Relaxed structures from a DFT study of an N vacancy near the interface of Si3N4 on the polar faces of Al0.25Ga0.75N

They can include metastable forms and reference structures, such as a clean host or a free molecule. Learned potentials proposed many of the starting structures, and made any amorphous part.

A periodic cell (Al20Ga55H21N145Si50, charge -1), relaxed in HSE06:
291
Lattice="11.4786 0 0 -0.4415 11.4701 0 -0.3003 -0.2072 23.7841" pbc="T T T"
H 7.317 10.255 0.032
N 10.203 1.12 0.518
N 0.019 6.566 0.637
N 9.212 4.353 0.745
N 6.094 5.003 0.666
N 6.994 1.937 0.828
N 4.289 11.031 0.76
N 3.813 2.65 0.865
N 0.747 3.434 0.928
N 8.298 7.326 0.947
N 5.228 8.004 0.906
N 2.109 8.845 0.861
N 10.552 9.618 0.859
N 1.629 0.354 0.999
N 3.083 5.751 0.979
N 7.459 10.37 1.023
Ga 8.744 2.448 1.253
Ga 5.696 3.205 1.311
Al 9.24 10.91 1.345
Ga 6.527 0.234 1.41
Al 0.395 1.601 1.416
Ga 7.795 5.511 1.407
Al 4.781 6.197 1.396
Ga 1.786 6.999 1.405
Ga 10.12 7.801 1.379
Al 0.827 10.13 1.444
Ga 3.358 0.844 1.453
Ga 2.58 4.036 1.483
Ga 10.959 4.809 1.466
Ga 6.971 8.578 1.547
Ga 3.892 9.285 1.488
N 0.351 1.706 3.321
N 8.79 2.476 3.27
N 5.656 3.296 3.328
N 10.092 7.803 3.331
N 9.218 10.896 3.259
N 6.517 0.167 3.369
N 3.487 0.915 3.401
N 2.571 4.017 3.429
N 10.966 4.804 3.368
N 7.819 5.509 3.36
N 4.822 6.294 3.356
N 1.729 7.077 3.396
N 3.889 9.287 3.419
N 0.851 10.031 3.353
N 6.937 8.577 3.458
Ga 1.685 0.403 3.931
Ga 6.982 1.988 3.897
Al 3.046 5.794 3.913
Ga 10.535 9.61 3.947
Ga 10.083 1.204 3.96
Ga 3.914 2.723 3.976
Ga 0.804 3.478 3.989
Ga 9.187 4.253 3.956
Al 6.081 5.021 3.954
Ga -0.036 6.573 4.013
Ga 8.313 7.297 3.976
Al 5.205 8.037 4.003
Al 2.136 8.818 4.005
Ga 7.438 10.399 3.968
Ga 4.341 11.106 4.033
N 2.995 5.821 5.849
N 1.689 0.439 5.905
N 10.086 1.208 5.911
N 6.977 1.941 5.89
N 3.892 2.731 5.927
N 0.771 3.522 5.94
N 9.242 4.281 5.911
N 6.099 5.023 5.851
N 8.324 7.339 5.916
N 5.183 8.107 5.889
N 2.159 8.832 5.907
N 10.526 9.633 5.895
N 7.412 10.436 5.923
N -0.037 6.54 5.96
N 4.363 11.109 5.987
Al 6.54 0.201 6.521
Ga 8.746 2.482 6.508
Ga 5.662 3.241 6.524
Ga 2.568 4.031 6.519
Al 10.975 4.781 6.525
Ga 7.861 5.538 6.493
Ga 4.768 6.298 6.506
Al 1.719 7.072 6.489
Ga 10.102 7.853 6.529
Ga 6.966 8.626 6.495
Al 3.89 9.347 6.518
Ga 0.824 10.126 6.547
Ga 9.199 10.898 6.543
Ga 3.45 0.95 6.557
Ga 0.377 1.719 6.559
N 6.529 0.22 8.429
N 10.984 4.785 8.421
N 7.815 5.55 8.431
N 1.719 7.086 8.379
N 6.939 8.624 8.442
N 3.917 9.326 8.408
N 3.417 1.004 8.521
N 0.407 1.702 8.526
N 8.745 2.501 8.453
N 5.621 3.284 8.488
N 2.605 4.004 8.485
N 4.817 6.309 8.469
N 10.096 7.906 8.468
N 0.835 10.187 8.516
N 9.2 10.913 8.493
Ga 9.19 4.31 9.02
Al 6.096 5.032 9.047
Ga -0.05 6.6 9.015
Ga 8.307 7.357 9.005
Al 5.217 8.083 9.011
Ga 4.303 11.138 9.049
Al 1.707 0.457 9.149
Ga 10.079 1.237 9.099
Ga 6.97 2.005 9.087
Al 3.89 2.761 9.108
Ga 0.839 3.516 9.131
Ga 3.014 5.81 9.09
Ga 2.144 8.853 9.089
Ga 7.415 10.412 9.073
Ga 10.546 9.689 9.18
N 9.188 4.331 10.943
N 6.116 5.015 10.943
N -0.034 6.653 10.937
N 8.342 7.393 10.912
N 5.208 8.088 10.894
N 10.06 1.314 11.038
N 3.892 2.786 11.014
N 2.951 5.855 11.04
N 2.164 8.819 11.049
N 7.416 10.434 11.037
N 4.256 11.066 10.988
N 1.67 0.475 11.057
N 7.026 2.007 11.06
N 0.816 3.516 11.133
N 10.537 9.765 11.192
Ga 10.959 4.881 11.523
Ga 6.981 8.612 11.532
Al 3.918 9.281 11.546
Ga 6.45 0.194 11.578
Al 0.345 1.726 11.635
Al 8.781 2.598 11.564
Ga 5.657 3.254 11.639
Ga 7.853 5.636 11.568
Ga 4.769 6.282 11.554
Ga 10.092 7.911 11.608
Ga 3.453 0.977 11.7
Al 1.647 7.09 11.655
Ga 9.121 11.049 11.739
Ga 2.597 4.079 11.811
Ga 0.921 10.148 11.814
H 0.238 1.53 13.215
H 3.625 1.13 13.272
N 6.101 0.119 13.415
N 8.956 2.981 13.362
N 10.789 5.23 13.449
N 6.981 8.306 13.414
N 8.062 5.79 13.48
N 4.994 6.141 13.457
N 1.351 7.221 13.518
N 9.977 7.831 13.506
N 4.048 8.753 13.47
N 2.932 4.345 13.698
N 1.524 9.932 13.72
N 9.035 0.059 13.766
N 5.563 3.211 13.771
H -0.031 4.562 13.88
Si 9.147 4.598 13.916
H 4.259 9.684 13.863
H 6.532 3.488 13.961
Si 8.378 7.429 14
Si 5.481 7.667 13.982
Si -0.23 6.861 14.14
Si 2.341 8.455 14.202
H 0.475 2.709 14.334
Si 4.526 4.721 14.277
H 9.329 11.041 14.34
Si 6.979 11.257 14.445
Si 5.657 1.446 14.472
Si 8.867 1.771 14.55
N 0.546 3.465 15.023
Si 0.853 10.708 15.024
N 7.298 1.442 15.151
Si 2.157 3.998 15.175
N 1.524 0.896 15.364
N 10.633 10.732 15.48
N 9.179 4.341 15.58
N 5.684 7.713 15.685
N 8.437 7.849 15.712
N 6.646 10.237 15.736
N 4.694 0.619 15.756
N 10.107 1.882 15.757
N 3.353 2.865 15.78
N 2.77 8.225 15.847
N -0.423 6.762 15.905
Si 10.598 3.501 16.02
N 4.665 4.948 16.034
Si -0.094 0.862 16.152
Si 3.018 1.288 16.154
H 8.976 5.11 16.203
N 1.919 5.322 16.313
Si 7.026 8.635 16.266
Si 4.319 8.073 16.551
N 1.227 10.108 16.626
Si 5.344 10.981 16.7
Si 9.751 7.538 16.777
H 6.391 2.215 16.978
Si 4.488 3.456 16.952
Si 3.401 5.521 17.148
Si 0.449 5.74 17.082
N 4.275 9.717 17.147
Si -0.409 10.207 17.086
Si 2.551 9.391 17.249
N 11.005 4.195 17.494
N 5.652 2.438 17.648
N -0.156 0.31 17.843
N 2.561 1.468 17.794
H 6.69 6.09 17.766
N 3.888 6.99 17.844
N 10.329 8.879 17.756
N 6.896 0.161 17.998
N 9.307 6.414 17.992
N 7.067 8.822 17.976
H 2.031 0.719 18.215
N 3.45 4.147 18.184
H 8.697 1.978 18.513
N 0.589 6.624 18.587
Si 7.806 5.947 18.718
Si 7.42 10.388 18.712
Si 2.623 2.815 18.872
Si 9.887 3.826 18.855
Si 5.945 1.265 18.997
N 9.584 2.13 18.985
N 2.375 9.122 18.952
N 8.206 4.327 19.111
Si 10.381 0.644 19.296
Si 10.49 6.436 19.277
Si 3.393 7.723 19.33
N 9.042 10.618 19.33
Si 6.477 8.199 19.536
Si 10.169 9.227 19.468
N 4.95 -0.013 19.741
N 1.163 2.926 19.848
N 3.768 2.346 20.023
N 10.62 4.859 19.996
N 4.835 8.302 19.983
Si 1.608 6.477 20.121
N 7.441 6.93 20.122
N 9.91 7.735 20.223
N 6.709 9.834 20.166
N 2.133 0.318 20.32
N 6.448 2.255 20.301
Si 1.798 10.07 20.304
Si 7.177 3.828 20.396
N 0.084 9.778 20.36
N 5.709 4.72 20.501
Si 3.748 0.762 20.632
Si 0.729 4.451 20.556
Si 4.854 9.939 20.616
Si 4.959 3.249 20.729
Si 1.1 1.522 20.942
H -0.286 10.544 20.938
N 10.983 0.833 21.028
Si 8.661 7.378 21.354
H 0.392 8.091 21.387
N 3.156 9.905 21.468
N 0.736 7.147 21.561
Si 7.282 10.108 21.782
N 8.383 0.262 22.037
N 7.481 4.116 22.108
H 7.568 0.862 22.189
N 8.199 8.756 22.211
N 5.545 10.223 22.237
N 4.039 0.917 22.32
N 4.469 3.583 22.345
N 0.584 4.698 22.289
N 9.491 6.02 22.308
Si 9.817 1.173 22.418
N 1.632 2.217 22.439
N 10.115 2.915 22.454
Si 5.803 4.779 22.487
H 5.644 6.259 22.476
Si -0.248 6.158 22.626
Si 9.008 4.325 22.761
Si 4.027 10.81 22.79
Si 3.393 2.376 22.927
Si 0.328 3.214 23.001
H 1.864 8.617 23.625
H 10.186 9.388 23.622
H 7.959 7.27 23.722
H 4.975 7.842 23.671

A periodic cell (Al40Ga110H42N291Si100, charge +3), relaxed in HSE06:
583
Lattice="11.0371 11.4701 0 -11.9201 11.4701 0 -0.3003 -0.2072 23.7841" pbc="T T T"
H -4.137 10.248 0.025
H 7.322 10.235 0
N -1.264 1.216 0.451
N -1.721 12.629 0.461
N -2.317 4.325 0.642
N -0.374 18.079 0.556
N 4.298 11.022 0.71
N -2.738 15.852 0.674
N 5.647 16.457 0.747
N -0.059 6.51 0.774
N -7.177 11.058 0.776
N -4.923 13.428 0.788
N 6.535 13.402 0.763
N 3.381 14.139 0.812
N 0.313 14.959 0.825
N -5.815 16.482 0.768
N -1.347 21.138 0.834
N 3.072 5.782 0.946
N -6.24 8.018 0.917
N 5.243 8.012 0.91
N 2.095 8.845 0.922
N -0.93 9.624 0.874
N -8.067 14.173 0.856
N 2.662 17.247 0.939
N -3.609 18.813 0.944
N 1.686 20.349 0.858
N 0.757 3.49 0.968
N -3.188 7.336 0.963
N -4.006 10.386 1.013
N 7.476 10.386 0.985
N 1.184 11.836 0.955
N -10.276 11.864 0.954
Al -2.227 10.934 1.342
Al 9.249 10.946 1.322
Ga -3.172 13.929 1.252
Ga 8.264 13.922 1.262
Al 0.418 1.632 1.413
Ga -5.375 11.72 1.421
Ga 6.082 11.696 1.4
Ga 2.912 12.315 1.421
Al -0.034 13.11 1.356
Ga -6.21 14.639 1.42
Ga 5.234 14.618 1.385
Ga -0.955 16.307 1.405
Ga 1.372 18.5 1.403
Ga -1.767 19.309 1.357
Al 0.413 21.64 1.448
Ga 2.63 4.078 1.541
Ga -0.585 4.791 1.518
Ga -3.659 5.53 1.451
Al 4.748 6.244 1.458
Ga 1.76 7.007 1.468
Ga -1.379 7.834 1.459
Ga -7.574 9.311 1.51
Ga 3.884 9.293 1.488
Al 0.823 10.15 1.465
Ga -8.551 12.346 1.457
Ga 2.144 15.537 1.452
Ga -4.077 17.012 1.47
Al 4.319 17.713 1.453
Ga -4.507 8.604 1.571
Ga 6.98 8.603 1.562
N 9.226 10.922 3.227
N 0.359 1.723 3.306
N -2.255 10.919 3.251
N 6.078 11.647 3.345
N -0.086 13.206 3.267
N -3.127 13.967 3.251
N 8.34 13.958 3.25
N 5.217 14.766 3.337
N -0.955 16.299 3.308
N -1.815 19.297 3.298
N 0.425 21.531 3.343
N -0.539 4.795 3.398
N -3.655 5.515 3.368
N 4.814 6.303 3.376
N 1.725 7.074 3.433
N -1.394 7.822 3.379
N -7.58 9.307 3.429
N 3.892 9.297 3.415
N 0.849 10.054 3.363
N -5.393 11.659 3.368
N -8.427 12.41 3.396
N 3.051 12.397 3.364
N -6.253 14.774 3.368
N 2.134 15.505 3.393
N -4.093 16.996 3.38
N 4.383 17.779 3.369
N 1.298 18.565 3.38
N 2.581 4.035 3.457
N -4.538 8.594 3.471
N 6.945 8.592 3.457
Ga 1.243 11.899 3.922
Ga -4.918 13.463 3.942
Ga 6.541 13.453 3.926
Al 2.602 17.277 3.93
Ga -1.37 21.105 3.94
Ga 0.805 3.486 4.016
Ga -2.304 4.251 4.001
Al 3.043 5.809 3.982
Ga -0.047 6.576 4.047
Ga -3.171 7.317 4.015
Al -6.27 8.06 4.028
Al 5.208 8.058 4.019
Al 2.134 8.834 4.019
Ga -0.941 9.639 3.976
Ga -4.031 10.419 3.986
Ga 7.447 10.417 3.968
Ga -7.129 11.128 4.048
Ga 4.339 11.117 4.029
Ga -10.224 11.893 3.953
Ga -1.822 12.695 3.95
Ga 9.65 12.69 3.959
Ga -8.004 14.201 4.023
Ga 3.457 14.199 3.977
Ga 0.363 14.969 3.965
Ga -2.715 15.735 3.962
Al -5.834 16.509 3.989
Al 5.638 16.501 3.974
Ga -0.47 18.059 3.998
Ga -3.589 18.793 3.988
Al 1.702 20.308 4.011
N 2.557 17.301 5.847
N -1.384 1.219 5.902
N -2.24 4.285 5.933
N 3.001 5.828 5.886
N -3.156 7.347 5.94
N -6.292 8.119 5.902
N 5.19 8.113 5.893
N -9.314 8.844 5.905
N 2.162 8.839 5.913
N -0.95 9.644 5.914
N -4.062 10.447 5.933
N 7.421 10.446 5.912
N -10.222 11.921 5.912
N 1.25 11.923 5.889
N -1.827 12.689 5.898
N -4.934 13.419 5.909
N 6.542 13.416 5.891
N 3.451 14.209 5.914
N 0.331 15.004 5.913
N -2.669 15.758 5.904
N -5.815 16.502 5.869
N 5.661 16.502 5.856
N -0.472 18.019 5.94
N -3.584 18.819 5.915
N -1.384 21.115 5.882
N 0.778 3.529 5.956
N -0.037 6.544 5.982
N -7.11 11.122 5.995
N 4.367 11.117 5.976
N -8.021 14.208 5.955
Al -0.5 4.787 6.55
Ga -3.619 5.548 6.519
Ga 4.778 6.309 6.535
Al 1.721 7.083 6.514
Ga -4.512 8.639 6.521
Ga 6.973 8.634 6.499
Al -7.586 9.358 6.535
Al 3.895 9.353 6.522
Ga 9.209 10.907 6.543
Al -5.376 11.677 6.546
Al 6.102 11.673 6.524
Ga -3.161 13.959 6.521
Ga 8.312 13.953 6.524
Ga 5.22 14.719 6.526
Ga 2.126 15.51 6.515
Al -0.938 16.262 6.522
Ga -4.048 17.017 6.503
Ga 4.329 17.781 6.519
Al 1.282 18.555 6.491
Ga -1.806 19.335 6.531
Ga 0.385 1.723 6.578
Ga 2.574 4.037 6.555
Ga -1.375 7.864 6.553
Ga -10.646 10.136 6.559
Ga 0.831 10.14 6.556
Ga -2.276 10.913 6.558
Ga -8.464 12.424 6.589
Ga 3.009 12.427 6.552
Ga -0.06 13.2 6.555
Ga -6.249 14.72 6.554
N -0.487 4.788 8.441
N -3.658 5.56 8.447
N 1.728 7.089 8.398
N 6.945 8.626 8.439
N -7.559 9.333 8.424
N 3.926 9.325 8.407
N -5.39 11.69 8.448
N 6.093 11.691 8.424
N -0.932 16.259 8.414
N -4.097 17.021 8.437
N 1.285 18.568 8.376
N 0.419 1.7 8.541
N -2.723 2.505 8.458
N 2.613 4.006 8.509
N -6.655 6.32 8.475
N 4.827 6.311 8.487
N -1.378 7.91 8.49
N -4.538 8.632 8.462
N -10.632 10.194 8.526
N 0.845 10.191 8.524
N -2.277 10.917 8.505
N 9.211 10.918 8.488
N -8.498 12.474 8.547
N 2.979 12.476 8.509
N -0.031 13.171 8.521
N -3.171 13.971 8.461
N -6.291 14.754 8.51
N 5.185 14.76 8.48
N 2.166 15.479 8.472
N -1.813 19.381 8.467
Ga -2.284 4.316 9.028
Al -5.379 5.039 9.048
Ga -0.04 6.606 9.032
Ga -3.171 7.367 9.026
Al -6.26 8.094 9.034
Al 5.226 8.086 9.024
Ga 4.304 11.136 9.036
Ga -2.723 15.78 9.026
Ga -0.478 18.073 9.012
Ga -3.605 18.83 9.002
Ga -1.39 1.239 9.104
Ga 0.845 3.515 9.146
Ga 3.025 5.813 9.109
Ga -9.327 8.858 9.111
Ga 2.157 8.855 9.097
Ga -4.061 10.415 9.095
Ga 7.426 10.41 9.064
Ga -7.171 11.136 9.079
Ga -1.837 12.709 9.106
Ga -4.945 13.47 9.107
Ga 6.535 13.478 9.074
Al -8.023 14.229 9.129
Al 3.452 14.232 9.088
Ga 0.399 14.986 9.118
Al -5.815 16.503 9.065
Ga 2.577 17.286 9.08
Ga -0.924 9.697 9.184
Al -10.203 11.925 9.183
Al 1.274 11.931 9.151
Ga -1.361 21.166 9.179
N -5.356 5.021 10.941
N -3.138 7.405 10.937
N -6.27 8.1 10.923
N 5.217 8.084 10.909
N -0.453 18.118 10.933
N -3.574 18.86 10.908
N -1.406 1.316 11.04
N -2.286 4.341 10.95
N -0.018 6.658 10.958
N 7.429 10.428 11.024
N -7.222 11.06 11.022
N 4.255 11.059 10.971
N -1.859 12.775 11.048
N 6.595 13.479 11.04
N -8.022 14.247 11.035
N 3.457 14.25 10.987
N -2.727 15.788 10.95
N -5.796 16.479 10.962
N 2.522 17.322 11.024
N 0.821 3.512 11.144
N 2.968 5.847 11.06
N -9.306 8.818 11.08
N 2.186 8.81 11.06
N -4.062 10.428 11.06
N -10.236 11.936 11.111
N 1.246 11.941 11.072
N -4.894 13.459 11.082
N 0.374 14.973 11.113
N -0.926 9.768 11.203
N -1.365 21.238 11.193
Al -2.691 2.6 11.549
Ga -0.51 4.88 11.513
Ga -6.704 6.289 11.547
Ga 6.989 8.61 11.533
Ga 6.017 11.663 11.522
Ga -0.95 16.345 11.503
Ga -3.626 5.642 11.568
Ga 4.785 6.278 11.578
Ga -1.378 7.918 11.601
Ga -4.504 8.615 11.568
Al -7.56 9.278 11.601
Al 3.937 9.278 11.565
Ga -5.469 11.651 11.613
Al -0.094 13.189 11.629
Al -3.141 14.056 11.574
Ga 5.221 14.723 11.605
Ga -4.057 17.102 11.565
Ga -1.815 19.379 11.568
Al 0.349 1.726 11.656
Al 1.673 7.085 11.665
Ga -2.356 11.041 11.736
Ga 9.133 11.046 11.715
Ga -8.448 12.448 11.724
Ga 3.036 12.451 11.677
Ga -6.255 14.714 11.654
Al 1.229 18.551 11.663
Ga 2.601 4.07 11.81
Ga 0.946 10.132 11.804
Ga 2.153 15.541 11.758
Ga -10.546 10.127 11.861
H 0.231 1.552 13.241
H -0.226 12.982 13.207
N -2.513 2.989 13.348
N 5.629 11.561 13.346
H -8.19 12.627 13.321
H 3.289 12.64 13.268
N -0.676 5.231 13.449
N -6.478 6.137 13.447
N 6.995 8.293 13.419
N -5.871 11.507 13.449
N -2.996 14.424 13.381
N -1.121 16.683 13.429
N -3.401 5.812 13.489
N 5.001 6.116 13.495
N -1.477 7.843 13.511
N -4.505 8.315 13.47
N 4.085 8.72 13.515
N -3.838 17.257 13.478
N 0.956 18.642 13.536
N -1.912 19.297 13.456
N 1.402 7.185 13.552
N -7.43 8.715 13.561
N 2.468 15.799 13.638
N 2.93 4.306 13.705
N 1.58 9.872 13.733
N 8.588 11.539 13.741
N 5.096 14.668 13.707
N -9.923 9.852 13.826
N -2.946 11.5 13.814
N -6.382 14.633 13.779
Si -2.328 4.603 13.891
H -0.016 4.56 13.863
H -7.225 9.654 13.938
H 4.298 9.657 13.894
H 6.06 14.929 13.935
Si -2.764 16.049 13.894
H -0.465 16.014 13.853
Si -3.082 7.449 13.993
Si -6.002 7.641 14.037
Si 5.517 7.633 14.024
H -5.412 14.876 14.002
Si -3.504 18.898 13.959
Si -0.203 6.859 14.099
Si -0.651 18.323 14.084
Si 2.415 8.393 14.25
Si 4.065 16.167 14.195
H 0.462 2.692 14.313
H 9.291 11.023 14.31
H -0.015 14.134 14.277
Si -7.392 16.143 14.268
Si 1.93 19.839 14.304
H -2.214 11.001 14.357
Si 6.953 11.29 14.363
Si 5.136 12.887 14.372
Si -4.564 11.222 14.499
Si -6.369 12.842 14.469
Si 8.393 13.245 14.522
Si -3.125 13.215 14.566
N 0.544 3.428 15.03
Si 0.857 10.668 14.979
N 0.083 14.87 14.987
Si -10.589 10.626 15.122
N 6.801 12.929 15.063
Si 1.689 15.419 15.096
Si 2.16 3.947 15.168
N -4.702 12.884 15.167
N 1.032 12.331 15.31
N -10.414 12.302 15.399
N -0.835 10.661 15.521
N -2.301 4.339 15.561
N -2.706 15.817 15.563
N -3.415 19.394 15.65
N -1.26 22.141 15.55
N -1.403 1.858 15.746
N 5.779 7.702 15.734
N -3.004 7.918 15.723
N 6.624 10.287 15.652
N 4.216 12.021 15.703
N 2.873 14.259 15.675
N -5.801 7.67 15.758
N -4.923 10.205 15.803
N -7.311 11.97 15.82
N -1.865 13.322 15.779
N -8.619 14.244 15.791
N -0.835 18.282 15.841
N -0.388 6.775 15.882
N 2.888 8.114 15.944
N 4.194 16.356 15.932
Si -0.897 3.472 15.979
N -8.691 8.073 16.004
Si -1.322 14.939 16
N -7.295 16.314 16.023
Si -0.118 0.836 16.119
Si -0.568 12.311 16.103
Si 2.55 12.691 16.078
H -2.789 16.657 16.113
H -2.488 5.13 16.155
Si 7.105 8.732 16.161
Si -8.954 12.682 16.219
N 1.441 16.752 16.245
N 1.907 5.294 16.323
Si -4.468 8.619 16.284
N 1.336 10.102 16.564
Si -1.675 7.553 16.715
Si -7.129 7.943 16.741
Si 4.45 7.952 16.703
Si 5.365 10.996 16.657
Si -2.112 19.088 16.706
N -10.198 10.068 16.775
Si -6.249 10.881 16.782
Si 4.024 14.862 16.807
H -5.621 13.574 16.941
H 5.948 13.65 16.894
Si -7.498 14.838 16.945
H -4.802 16.808 16.905
Si 0.426 5.709 17.032
Si 2.93 16.897 17.042
Si -0.017 17.229 16.999
Si 3.399 5.447 17.147
Si -0.281 10.257 17.1
Si 2.704 9.4 17.164
N 4.398 9.67 17.219
Si -0.814 21.709 17.168
Si -8.988 9.169 17.449
N -7.249 9.58 17.403
N -0.524 4.206 17.47
N 5.193 13.904 17.534
N -0.887 15.668 17.463
H -4.79 6.249 17.63
N -6.323 13.841 17.638
N 2.128 12.837 17.736
N 7.254 9.071 17.841
N -0.575 11.777 17.849
N -2.573 17.898 17.849
N -1.617 20.398 17.794
N -0.153 0.378 17.855
N -0.831 8.827 17.862
N -9.431 12.911 17.866
N 3.555 18.195 17.948
N -2.147 6.488 17.955
N 4.149 6.74 17.954
N -4.388 8.772 18.009
N -5.075 11.601 18.041
N 6.442 11.749 17.954
N 2.983 15.5 18.041
Si -4.084 17.184 18.126
N 3.364 4.068 18.181
H 1.614 12.083 18.16
H -9.951 12.146 18.267
H -3.115 13.526 18.387
N 0.031 18.204 18.463
Si -3.677 6.056 18.565
N 0.538 6.636 18.57
Si 7.463 10.584 18.645
Si -1.766 3.858 18.69
Si -4.13 10.355 18.728
Si 0.751 8.314 18.791
N 2.244 9.086 18.793
Si 2.17 14.21 18.758
Si 2.468 2.81 18.907
N -3.427 4.401 18.915
Si 5.432 12.825 18.933
Si -1.885 15.303 18.893
N -1.95 2.195 19.048
Si -6.017 12.729 19.011
N -2.293 13.62 18.979
N -3.6 15.858 19.12
N -5.057 18.195 19.078
N -9.414 8.821 19.182
Si -1.508 17.923 19.204
Si -1.065 0.732 19.291
Si -1.04 6.431 19.287
Si 6.625 8.367 19.26
N -2.474 10.612 19.322
Si -1.533 12.126 19.292
H 8.112 13.531 19.3
Si 5.168 6.469 19.375
N 9.041 10.748 19.359
Si -1.865 20.771 19.463
Si -5.021 8.136 19.569
Si -1.388 9.289 19.599
N 4.545 11.452 19.724
Si 3.75 17.771 19.657
N -7.002 11.446 19.794
N 0.79 14.472 19.803
Si 1.066 18.719 19.761
N 0.949 2.885 19.91
N -1.088 4.875 19.927
N -1.084 16.417 19.945
N 5.078 8.129 19.997
N 3.298 13.777 19.958
N -6.456 16.325 20.009
N 4.883 16.398 20.025
N -4.02 6.851 20.086
N -6.625 7.939 20.114
N 0.25 9.396 20.12
N 6.772 9.902 20.078
N -8.349 13.861 20.143
N 2.04 17.331 20.096
N -2.298 19.213 20.102
Si -4.513 4.118 20.204
N -1.595 7.73 20.244
N -4.871 9.768 20.161
N -5.615 13.927 20.236
N 5.889 13.987 20.187
Si 1.855 10.065 20.274
N 1.675 11.758 20.311
Si -4.823 15.474 20.256
Si -9.783 10.007 20.448
N -9.817 11.73 20.413
Si 0.618 16.104 20.442
N -0.514 21.264 20.469
Si 4.862 9.808 20.554
Si 3.319 12.204 20.599
Si -7.098 14.849 20.617
Si 4.373 14.842 20.602
Si -6.744 9.748 20.651
Si -8.198 12.236 20.665
Si -0.038 3.982 20.824
Si 0.663 13.017 20.893
Si 1.109 1.493 21.029
N -0.932 12.314 20.984
H -0.883 22.067 20.998
N -0.491 0.827 21.086
Si -2.865 7.368 21.354
N 3.206 9.869 21.385
N 0.163 18.808 21.381
H -0.325 19.704 21.379
N -8.363 9.854 21.534
Si -2.976 18.96 21.607
H 0.197 8.28 21.668
Si 7.256 10.172 21.716
Si -4.267 10.108 21.768
H 1.477 7.239 21.856
N -4.158 4.326 21.957
N -3.568 11.742 21.992
N 7.933 11.783 22.039
N -4.535 15.789 21.991
N -1.233 3.059 22.222
N 0.547 4.832 22.225
N 0.576 7.52 22.216
N -3.324 8.758 22.162
N 8.149 8.775 22.206
N -5.98 10.154 22.238
N 5.561 10.188 22.172
N 0.322 16.261 22.167
N -2.041 6.062 22.326
H -4.362 12.312 22.301
N -7.861 12.4 22.339
N 3.607 12.379 22.28
N -7.388 15.128 22.29
N 4.031 15.091 22.262
N -2.338 17.511 22.289
Si -1.634 1.198 22.395
H -6.042 6.117 22.386
H 5.527 6.123 22.379
Si -2.105 12.668 22.372
N 1.211 13.721 22.373
N -1.805 14.463 22.365
N 1.688 2.306 22.464
H 7.157 12.286 22.486
Si -0.547 17.68 22.547
Si -2.594 4.427 22.688
Si 4.058 10.804 22.743
Si -2.952 15.821 22.701
Si -0.344 6.228 22.805
Si -7.451 10.815 22.817
Si -6.119 16.202 22.804
Si 5.287 16.196 22.781
Si 2.959 13.84 22.88
Si -8.457 13.884 22.92
Si -0.073 14.776 22.89
Si 0.474 3.348 23.083
H -1.254 9.38 23.637
H 1.462 20.135 23.623
H -1.634 20.94 23.598
H -3.509 7.287 23.74
H 4.976 7.847 23.676
H -6.507 7.871 23.683
H 1.752 8.581 23.688
H -4.019 18.721 23.726
